Relaxed surfaces of KTe4Zr30N10Ge6Si2 (Amm2)

Miller indices refer to the conventional cell with roughly a = 3.5 Å, b = 66.3 Å, c = 8.6 Å. A slab's termination, or an adsorbate's site, needn't be the most stable one. Unless it was free, the lattice is the bulk crystal's, which may come from another functional.

A (140) slab (18 Ge, 3 K, 30 N, 6 Si, 12 Te and 90 Zr atoms), relaxed in r2SCAN with the first 58 atoms held:
159
Lattice="8.6048 0 0 4.3024 33.9486 0 0 0 25.8813" pbc="T T F"
Zr 4.353 9.77 11.202
Zr 9.555 9.771 11.202
Zr 5.272 18.39 11.23
Zr 8.636 18.39 11.23
Zr 6.955 27.514 11.365
Te 6.955 2.552 11.471
Ge 2.652 19.663 11.5
N 4.837 28.252 11.522
N 9.068 28.265 11.525
Zr 11.258 28.781 11.634
Zr 1.004 4.013 11.781
Zr 4.294 4 11.779
Zr 5.243 12.592 11.801
Zr 8.665 12.593 11.801
Zr 6.954 21.744 11.942
Si 2.652 13.862 12.071
N 4.803 22.399 12.081
N 9.105 22.401 12.082
Zr 11.257 23.043 12.218
Te 6.952 31.326 12.175
Zr 5.241 6.782 12.37
Zr 8.666 6.79 12.371
Zr 6.954 15.979 12.52
Ge 2.652 8.109 12.652
N 4.803 16.608 12.654
N 9.106 16.608 12.654
Ge 6.955 25.107 12.656
K 4.316 33.582 12.654
Zr 2.652 17.237 12.788
Zr 4.364 26.426 12.937
Zr 9.544 26.434 12.938
Te 2.65 1.89 13.133
Zr 6.954 10.173 13.09
N 4.803 10.815 13.226
N 9.105 10.817 13.227
Si 6.954 19.354 13.237
Zr 2.652 11.472 13.366
Zr 4.363 20.623 13.507
Zr 9.545 20.624 13.507
Zr 5.306 29.203 13.527
Zr 8.596 29.215 13.529
Zr 6.956 4.435 13.674
N 4.765 4.951 13.783
N 9.139 4.964 13.786
Ge 6.954 13.553 13.808
Te 11.257 30.664 13.837
Zr 2.652 5.702 13.943
Zr 4.334 14.826 14.078
Zr 9.574 14.826 14.078
Zr 5.252 23.445 14.106
Zr 8.656 23.446 14.106
Ge 6.952 7.732 14.374
Ge 11.255 24.751 14.384
Zr 4.353 9.037 14.651
Zr 9.555 9.038 14.652
Zr 5.272 17.657 14.68
Zr 8.636 17.657 14.68
Zr 6.955 26.781 14.815
Te 6.968 5.717 7.368
Ge 2.651 20.158 7.891
Zr 5.248 18.988 8.021
Zr 8.661 18.988 8.021
Zr 6.949 28.497 8.06
Te 6.962 31.466 8.058
Zr 11.258 29.282 8.311
N 4.771 28.763 8.359
N 9.12 28.783 8.371
K 0.374 0.008 8.518
Zr 5.204 13.177 8.557
Zr 8.704 13.179 8.558
Si 2.653 14.365 8.568
Zr 6.954 22.639 8.585
Zr 1.003 4.721 8.653
Zr 4.347 4.684 8.66
Zr 11.257 23.529 8.784
N 4.798 23.043 8.921
N 9.11 23.043 8.922
Zr 5.112 7.525 9.002
Zr 8.79 7.541 9.008
Ge 6.956 25.914 9.003
Ge 2.652 8.918 9.096
Zr 6.954 16.682 9.095
N 4.844 17.347 9.278
N 9.065 17.347 9.278
Te 2.641 2.481 9.434
Zr 2.652 17.878 9.417
Zr 4.379 27.117 9.593
Zr 9.528 27.13 9.596
Zr 6.955 10.89 9.684
Si 6.954 20.187 9.691
N 4.855 11.575 9.858
N 9.054 11.577 9.858
Zr 2.652 12.087 10.013
Zr 4.359 21.251 10.012
Zr 9.549 21.251 10.013
Zr 5.27 29.973 10.118
Zr 8.641 29.996 10.116
Te 11.265 31.469 10.111
Zr 6.957 5.296 10.321
Ge 6.954 14.308 10.281
N 4.767 5.765 10.435
N 9.143 5.773 10.434
Zr 2.654 6.505 10.54
Zr 4.33 15.509 10.574
Zr 9.578 15.509 10.573
Zr 5.269 24.152 10.665
Zr 8.639 24.154 10.665
Ge 6.949 8.442 10.819
Ge 11.253 25.354 10.811
N 4.82 27.448 14.904
N 9.089 27.449 14.903
Ge 2.651 18.927 15.02
Zr 11.258 27.972 14.968
Zr 4.356 3.235 15.219
Zr 0.953 3.259 15.216
Zr 5.246 11.905 15.315
Zr 8.662 11.906 15.316
Zr 6.955 20.997 15.346
Te 6.968 1.841 15.353
N 4.805 21.649 15.487
N 9.104 21.652 15.488
Si 2.652 13.088 15.554
Zr 11.257 22.277 15.6
Zr 5.234 6.178 15.844
Zr 8.675 6.189 15.844
Zr 6.954 15.348 15.897
Te 6.933 30.754 15.852
N 4.75 15.842 16.023
N 9.158 15.842 16.022
Zr 2.652 16.53 16.217
Ge 2.654 7.254 16.259
Ge 6.952 24.453 16.347
Zr 4.343 25.589 16.348
Zr 6.954 9.495 16.449
Zr 9.56 25.599 16.353
N 4.767 10.085 16.603
N 9.142 10.087 16.604
Zr 8.63 28.568 16.642
Si 6.955 18.6 16.699
Zr 5.331 28.521 16.66
Zr 2.652 10.78 16.795
Zr 4.502 19.854 16.81
Zr 9.406 19.857 16.811
K 4.643 33.215 16.84
N 4.799 4.356 16.904
N 9.105 4.373 16.913
Te 2.665 1.727 17.22
Zr 6.959 4.133 17.199
Zr 2.65 4.716 17.296
Zr 4.348 14.197 17.291
Zr 9.561 14.197 17.29
Ge 6.954 13.046 17.393
Zr 5.121 22.724 17.365
Zr 8.786 22.727 17.366
Zr 4.404 8.488 17.887
Zr 9.505 8.489 17.887
Ge 11.254 23.855 17.905
Te 11.269 27.663 17.907
Ge 6.952 7.163 17.995
